Relaxed surfaces of Sc8CN3 (R-3m)

Miller indices refer to the conventional cell with roughly a = 6.5 Å, c = 16.1 Å. A slab's termination, or an adsorbate's site, needn't be the most stable one. Unless it was free, the lattice is the bulk crystal's, which may come from another functional.

A (10-17) slab (5 C, 15 N and 40 Sc atoms), relaxed in r2SCAN with the first 28 atoms held:
60
Lattice="6.4891 0 0 -3.2445 14.1717 0 0 0 27.4714" pbc="T T F"
Sc 1.613 4.178 11.495
Sc 4.876 4.178 11.495
Sc 0 11.18 11.713
Sc 3.245 11.167 11.718
C 0 8.972 12.134
N 3.245 8.972 12.134
Sc 3.245 6.777 12.55
Sc 0 6.764 12.555
Sc -1.613 13.766 12.773
Sc 1.613 13.766 12.773
N -1.622 11.572 13.2
N 1.622 11.572 13.2
Sc -1.631 9.378 13.626
Sc 1.631 9.378 13.626
Sc 0 2.208 13.845
Sc 3.245 2.195 13.85
C 0 0 14.266
N 3.245 0 14.266
Sc 0 11.977 14.681
Sc 3.245 11.963 14.686
Sc 1.613 4.794 14.905
Sc 4.876 4.794 14.905
N 1.622 2.6 15.331
N 4.867 2.6 15.331
Sc 1.631 0.406 15.758
Sc 4.858 0.406 15.758
Sc 0 7.395 15.982
Sc 3.245 7.408 15.977
Sc 0 0.478 8.006
Sc 1.533 3.143 8.607
Sc 4.956 3.143 8.607
N 1.642 0.982 9.188
N 4.847 0.982 9.188
Sc 0 13.718 9.2
Sc 0 5.906 9.598
Sc 3.245 5.976 9.566
C 3.245 3.772 9.906
N 0 3.697 10.048
Sc -1.632 8.555 10.631
Sc 1.632 8.555 10.631
Sc 0 1.521 10.655
Sc 3.245 1.717 10.683
N 1.62 6.36 11.054
N 4.869 6.36 11.054
N 0 5.196 16.367
C 3.245 5.184 16.408
Sc 0 3.003 16.797
Sc 3.245 2.974 16.82
Sc -1.629 10.017 17.074
Sc 1.629 10.017 17.074
N -1.622 7.805 17.443
N 1.622 7.805 17.443
Sc 1.601 5.588 17.895
Sc 4.888 5.588 17.895
N 3.245 10.295 18.619
C 0 10.338 18.662
Sc 3.245 8.14 18.933
Sc 0 8.138 18.956
Sc -1.659 10.726 19.928
Sc 1.659 10.726 19.928
